Relaxed crystal structures

ZrCu6Si2 (P4/mmm), relaxed in r2SCAN:
{"group": "P4/mmm", "cell": {"a": 3.734, "c": 8.424}, "sites": [["Zr", "1a", 0, 0, 0], ["Cu", "1b", 0, 0, 0.5], ["Cu", "1d", 0.5, 0.5, 0.5], ["Cu", "4i", 0, 0.5, 0.2978], ["Si", "2h", 0.5, 0.5, 0.1365]]}

ZrCo4Ga3 (R-3m), relaxed in r2SCAN:
{"group": "R-3m", "cell": {"a": 4.169, "c": 20.473}, "sites": [["Zr", "3a", 0, 0, 0], ["Co", "6c", 0, 0, 0.1279], ["Co", "6c", 0, 0, 0.3804], ["Ga", "3b", 0, 0, 0.5], ["Ga", "6c", 0, 0, 0.2497]]}

ZrCo4Ga3 (P4/mmm), relaxed in r2SCAN:
{"group": "P4/mmm", "cell": {"a": 4.204, "c": 5.816}, "sites": [["Zr", "1a", 0, 0, 0], ["Ga", "1c", 0.5, 0.5, 0], ["Ga", "1b", 0, 0, 0.5], ["Ga", "1d", 0.5, 0.5, 0.5], ["Co", "4i", 0, 0.5, 0.2671]]}

ZrCu6Si2 (P-3m1), relaxed in r2SCAN:
{"group": "P-3m1", "cell": {"a": 3.994, "c": 8.52}, "sites": [["Zr", "1a", 0, 0, 0], ["Si", "2d", "1/3", "2/3", 0.1931], ["Cu", "2d", "1/3", "2/3", 0.776], ["Cu", "2c", 0, 0, 0.3482], ["Cu", "2d", "1/3", "2/3", 0.472]]}
